Relaxed structures: P42/mnm ZnF2(110) on R-3m RbErS2(0001)

4 cells of ZnF2(110) on 6 of RbErS2(0001), with [1-10] along [1-100]; the film is strained by +4.6% and −4.2% in the plane and +0.6% along its normal. The learned potential PET-MAD placed the film on the substrate, for up to three pairs of terminations. DFT then relaxed up to 6 Å on each side of the interface, with the rest of the substrate held and the rest of the film rigid, and the same atoms of each slab alone.

The interface (18 Er, 96 F, 18 Rb, 36 S and 48 Zn atoms), relaxed in r2SCAN+rVV10:
216
Lattice="-5.9989 -3.4635 0 5.9989 -10.3904 0 0 0 57.6" pbc="T T F"
Rb 1.977 -10.403 6.63
Rb -0.022 -6.94 6.63
Rb -2.022 -3.477 6.63
S -0.001 -11.543 8.713
S 3.993 -11.547 8.693
S -2.001 -8.079 8.713
S 1.993 -8.083 8.693
S -4.001 -4.616 8.713
S -0.007 -4.62 8.693
Er 1.978 -12.71 10.206
Er -0.021 -9.246 10.206
Er 4.009 -9.231 10.172
Er -2.021 -5.783 10.206
Er 2.01 -5.767 10.172
Er 0.01 -2.304 10.172
S 2.009 -10.382 11.692
S 5.984 -10.396 11.692
S 0.009 -6.919 11.692
S 3.984 -6.933 11.692
S -1.99 -3.455 11.692
S 1.985 -3.469 11.692
Rb 0 -11.545 14.01
Rb -2 -8.082 14.01
Rb 2 -8.082 14.01
Rb -3.999 -4.618 14.01
Rb 0 -4.618 14.01
Rb -2 -1.155 14.01
S 0 -9.236 16.354
S 3.999 -9.236 16.354
S -2 -5.772 16.354
S 2 -5.772 16.354
S -3.999 -2.309 16.354
S 0 -2.309 16.354
Er 2 -10.39 17.814
Er 0 -6.927 17.814
Er 3.999 -6.927 17.814
Er -2 -3.464 17.814
Er 2 -3.463 17.814
Er 0 0 17.814
S 0 -11.545 19.275
S -2 -8.082 19.275
S 2 -8.082 19.275
S -3.999 -4.618 19.275
S 0 -4.618 19.275
S -2 -1.155 19.275
Rb 0 -9.236 21.619
Rb 3.999 -9.236 21.619
Rb -2 -5.772 21.619
Rb 2 -5.772 21.619
Rb -3.999 -2.309 21.619
Rb 0 -2.309 21.619
S 1.982 -10.398 23.953
S 5.997 -10.389 23.954
S -0.021 -6.937 23.952
S 3.993 -6.929 23.953
S -2.018 -3.471 23.953
S 1.993 -3.465 23.953
Er -0.026 -11.558 25.445
Er 4.003 -11.541 25.424
Er -2.035 -8.099 25.445
Er 1.998 -8.076 25.423
Er -4.027 -4.63 25.445
Er 0.002 -4.618 25.423
S 1.995 -12.7 26.871
S -0.017 -9.234 26.858
S 3.986 -9.239 26.866
S -2.01 -5.784 26.857
S 1.974 -5.784 26.883
S -0.012 -2.315 26.867
Rb 1.949 -10.368 29.001
Rb -2.009 -3.517 29.004
Rb -0.08 -6.964 29.064
F 0.172 -8.531 31.54
F -1.332 -5.923 31.536
F 1.633 -11.153 31.61
F -2.872 -3.345 31.607
F 4.272 -11.352 32.717
F 2.776 -8.755 32.698
F -2.478 -8.322 32.742
F 1.277 -6.154 32.687
F -0.225 -3.557 32.694
F 0.513 -13.523 32.783
Zn 2.382 -12.444 32.848
F -0.985 -10.918 32.764
Zn 0.878 -9.835 32.812
Zn -0.615 -7.246 32.781
F -3.979 -5.731 32.761
Zn -2.11 -4.66 32.808
Zn 4.641 -9.407 32.984
Zn 3.14 -6.809 32.975
Zn 1.642 -4.213 32.974
Zn 0.142 -1.616 32.983
F 1.637 -11.128 34.21
F 0.134 -8.532 34.178
F -1.353 -5.952 34.176
F -2.849 -3.356 34.209
F 4.604 -9.425 34.95
F 3.105 -6.828 34.942
F 1.607 -4.235 34.941
F 0.107 -1.638 34.949
F 1.173 -13.142 36.236
Zn 1.616 -11.152 36.246
F -0.33 -10.54 36.233
Zn 0.116 -8.555 36.234
F -1.827 -7.946 36.226
F 0.557 -6.57 36.242
Zn -1.383 -5.96 36.233
F -3.324 -5.353 36.232
F -0.939 -3.976 36.248
Zn -2.881 -3.362 36.245
F 3.559 -11.764 36.253
Zn 5.363 -10.722 36.3
F 2.055 -9.162 36.25
Zn 3.862 -8.123 36.3
Zn 2.363 -5.527 36.298
Zn 0.865 -2.931 36.299
F 4.616 -9.421 37.594
F 3.117 -6.824 37.594
F 1.617 -4.226 37.594
F 0.117 -1.629 37.594
F 1.616 -11.154 38.287
F 0.117 -8.557 38.287
F -1.383 -5.959 38.287
F -2.883 -3.361 38.287
F 0.558 -13.507 39.605
Zn 2.364 -12.453 39.606
F 4.176 -11.402 39.604
F -0.942 -10.909 39.605
Zn 0.864 -9.855 39.606
Zn 4.615 -9.424 39.606
F 2.676 -8.805 39.604
F -2.442 -8.311 39.605
Zn -0.636 -7.257 39.606
Zn 3.115 -6.826 39.606
F 1.177 -6.207 39.604
F -3.941 -5.714 39.605
Zn -2.136 -4.66 39.606
Zn 1.616 -4.229 39.606
F -0.323 -3.61 39.604
Zn 0.116 -1.631 39.606
F 1.617 -11.153 40.925
F 0.117 -8.556 40.925
F -1.383 -5.958 40.925
F -2.882 -3.36 40.925
F 4.616 -9.422 41.617
F 3.116 -6.825 41.617
F 1.617 -4.227 41.617
F 0.117 -1.63 41.617
F 1.177 -13.134 42.935
F 3.557 -11.775 42.935
Zn 1.616 -11.156 42.936
Zn 5.363 -10.721 42.936
F -0.323 -10.537 42.935
F 2.058 -9.177 42.935
Zn 0.116 -8.558 42.936
Zn 3.863 -8.123 42.936
F -1.823 -7.939 42.935
F 0.558 -6.58 42.935
Zn -1.384 -5.961 42.936
Zn 2.364 -5.526 42.936
F -3.323 -5.341 42.935
F -0.942 -3.982 42.935
Zn -2.884 -3.363 42.936
Zn 0.864 -2.928 42.936
F 4.616 -9.421 44.255
F 3.117 -6.824 44.255
F 1.617 -4.226 44.255
F 0.117 -1.629 44.255
F 1.616 -11.154 44.948
F 0.117 -8.557 44.948
F -1.383 -5.959 44.948
F -2.883 -3.361 44.948
Zn 2.364 -12.454 46.245
Zn 0.864 -9.856 46.245
Zn -0.635 -7.258 46.245
Zn -2.135 -4.661 46.245
F 0.558 -13.495 46.279
F 4.17 -11.41 46.279
F -0.941 -10.897 46.279
Zn 4.613 -9.422 46.323
F 2.671 -8.812 46.279
F -2.441 -8.3 46.279
Zn 3.113 -6.824 46.323
F 1.171 -6.215 46.279
F -3.941 -5.702 46.279
Zn 1.613 -4.226 46.323
F -0.329 -3.617 46.279
Zn 0.114 -1.629 46.323
F 1.619 -11.152 47.58
F 0.12 -8.555 47.58
F -1.38 -5.957 47.58
F -2.88 -3.36 47.58
F 4.618 -9.421 48.338
F 3.118 -6.824 48.338
F 1.618 -4.226 48.338
F 0.118 -1.628 48.338
Zn 1.617 -11.15 49.566
Zn 0.117 -8.552 49.566
Zn -1.383 -5.954 49.566
Zn -2.882 -3.357 49.566
F 1.26 -13.088 49.762
F 3.477 -11.808 49.768
Zn 5.368 -10.718 49.77
F -0.239 -10.49 49.762
F 1.977 -9.21 49.768
Zn 3.868 -8.12 49.77
F -1.739 -7.893 49.762
F 0.477 -6.612 49.768
Zn 2.368 -5.523 49.77
F -3.239 -5.295 49.762
F -1.022 -4.015 49.768
Zn 0.868 -2.925 49.77
F 4.623 -9.416 50.954
F 3.123 -6.819 50.954
F 1.623 -4.221 50.954
F 0.123 -1.624 50.954

The strained slab of P42/mnm ZnF2(110) alone (96 F and 48 Zn atoms), relaxed in r2SCAN+rVV10:
144
Lattice="-5.9989 -3.4635 0 5.9989 -10.3904 0 0 0 33.6" pbc="T T F"
F 1.611 -11.155 7.128
F 0.111 -8.557 7.127
F -1.389 -5.96 7.126
F -2.889 -3.363 7.127
F 0.47 -13.545 8.309
Zn 2.361 -12.454 8.308
F 4.251 -11.362 8.309
F -1.029 -10.948 8.308
Zn 0.861 -9.856 8.308
F 2.751 -8.765 8.309
F -2.53 -8.351 8.309
Zn -0.639 -7.258 8.307
F 1.252 -6.168 8.309
F -4.03 -5.753 8.309
Zn -2.138 -4.662 8.307
F -0.248 -3.569 8.309
Zn 4.61 -9.423 8.518
Zn 3.111 -6.826 8.518
Zn 1.611 -4.228 8.518
Zn 0.111 -1.63 8.518
F 1.612 -11.155 9.736
F 0.111 -8.557 9.736
F -1.389 -5.961 9.737
F -2.888 -3.363 9.737
F 4.607 -9.427 10.495
F 3.107 -6.829 10.495
F 1.608 -4.231 10.495
F 0.108 -1.633 10.495
F 1.165 -13.146 11.792
F 3.552 -11.768 11.79
Zn 1.609 -11.158 11.752
Zn 5.358 -10.725 11.829
F -0.335 -10.548 11.792
F 2.053 -9.17 11.79
Zn 0.109 -8.56 11.752
Zn 3.858 -8.127 11.829
F -1.835 -7.95 11.79
F 0.553 -6.573 11.79
Zn -1.391 -5.963 11.752
Zn 2.358 -5.53 11.829
F -3.334 -5.353 11.791
F -0.947 -3.975 11.79
Zn -2.891 -3.365 11.752
Zn 0.858 -2.932 11.829
F 4.608 -9.426 13.124
F 3.108 -6.829 13.124
F 1.608 -4.231 13.124
F 0.109 -1.633 13.124
F 1.608 -11.159 13.817
F 0.108 -8.562 13.817
F -1.391 -5.964 13.817
F -2.891 -3.366 13.817
F 0.549 -13.511 15.135
Zn 2.355 -12.457 15.136
F 4.168 -11.407 15.134
F -0.95 -10.914 15.135
Zn 0.855 -9.86 15.136
Zn 4.607 -9.429 15.136
F 2.668 -8.81 15.134
F -2.45 -8.316 15.135
Zn -0.644 -7.262 15.136
Zn 3.107 -6.831 15.136
F 1.168 -6.212 15.134
F -3.95 -5.718 15.135
Zn -2.144 -4.665 15.136
Zn 1.607 -4.234 15.136
F -0.332 -3.615 15.134
Zn 0.107 -1.636 15.136
F 1.608 -11.158 16.454
F 0.109 -8.56 16.454
F -1.391 -5.963 16.454
F -2.891 -3.365 16.454
F 4.607 -9.427 17.148
F 3.108 -6.83 17.148
F 1.608 -4.232 17.148
F 0.108 -1.635 17.148
F 1.168 -13.139 18.465
F 3.549 -11.78 18.465
Zn 1.607 -11.161 18.466
Zn 5.355 -10.726 18.466
F -0.332 -10.541 18.465
F 2.049 -9.182 18.465
Zn 0.107 -8.563 18.466
Zn 3.855 -8.128 18.466
F -1.831 -7.944 18.465
F 0.549 -6.584 18.465
Zn -1.392 -5.965 18.466
Zn 2.355 -5.53 18.466
F -3.331 -5.346 18.465
F -0.95 -3.987 18.465
Zn -2.892 -3.368 18.466
Zn 0.855 -2.933 18.466
F 4.608 -9.426 19.785
F 3.108 -6.829 19.785
F 1.608 -4.231 19.785
F 0.109 -1.633 19.785
F 1.608 -11.159 20.478
F 0.108 -8.562 20.478
F -1.391 -5.964 20.478
F -2.891 -3.366 20.478
F 0.55 -13.5 21.809
Zn 2.355 -12.458 21.775
F 4.162 -11.415 21.81
F -0.95 -10.902 21.809
Zn 0.856 -9.861 21.775
F 2.662 -8.817 21.81
F -2.45 -8.305 21.809
Zn -0.644 -7.263 21.775
F 1.162 -6.219 21.81
F -3.949 -5.707 21.809
Zn -2.144 -4.665 21.775
F -0.337 -3.622 21.81
Zn 4.604 -9.427 21.853
Zn 3.105 -6.829 21.853
Zn 1.605 -4.231 21.853
Zn 0.105 -1.634 21.853
F 1.611 -11.157 23.11
F 0.111 -8.56 23.11
F -1.388 -5.962 23.11
F -2.888 -3.364 23.11
F 4.609 -9.426 23.868
F 3.109 -6.828 23.868
F 1.61 -4.231 23.868
F 0.11 -1.633 23.868
Zn 1.608 -11.155 25.096
Zn 0.108 -8.557 25.096
Zn -1.391 -5.959 25.096
Zn -2.891 -3.362 25.096
F 1.252 -13.093 25.292
F 3.468 -11.813 25.298
Zn 5.359 -10.723 25.3
F -0.248 -10.495 25.292
F 1.968 -9.215 25.298
Zn 3.859 -8.125 25.3
F -1.748 -7.898 25.292
F 0.469 -6.617 25.298
Zn 2.36 -5.528 25.3
F -3.247 -5.3 25.292
F -1.031 -4.02 25.298
Zn 0.86 -2.93 25.3
F 4.614 -9.421 26.484
F 3.114 -6.824 26.484
F 1.615 -4.226 26.484
F 0.115 -1.629 26.484
